Relaxed crystal structures

Y5Si2As2 (Cmce), relaxed in r2SCAN:
{"group": "Cmce", "cell": {"a": 14.546, "b": 7.614, "c": 7.663}, "sites": [["Y", "4a", 0, 0, 0], ["Y", "16g", 0.1351, 0.1698, 0.3337], ["Si", "8f", 0, 0.1234, 0.6234], ["As", "8d", 0.2017, 0, 0]]}

YHfSn (P4/nmm), relaxed in PBEsol:
{"group": "P4/nmm", "origin": 2, "cell": {"a": 4.302, "c": 8.086}, "sites": [["Y", "2c", 0.25, 0.25, 0.3393], ["Hf", "2a", 0.75, 0.25, 0], ["Sn", "2c", 0.25, 0.25, 0.7343]]}

YHfSn (I4/mmm), relaxed in PBEsol:
{"group": "I4/mmm", "cell": {"a": 4.271, "c": 16.317}, "sites": [["Hf", "4c", 0, 0.5, 0], ["Y", "4e", 0, 0, 0.3265], ["Sn", "4e", 0, 0, 0.1318]]}

LaYBi (P4/nmm), relaxed in r2SCAN:
{"group": "P4/nmm", "origin": 2, "cell": {"a": 4.666, "c": 9.062}, "sites": [["La", "2c", 0.25, 0.25, 0.3536], ["Y", "2a", 0.75, 0.25, 0], ["Bi", "2c", 0.25, 0.25, 0.7365]]}

CaSi2 (I41/amd), relaxed in r2SCAN:
{"group": "I4_1/amd", "origin": 2, "cell": {"a": 4.261, "c": 13.516}, "sites": [["Ca", "4a", 0, 0.75, 0.125], ["Si", "8e", 0, 0.25, 0.2902]]}
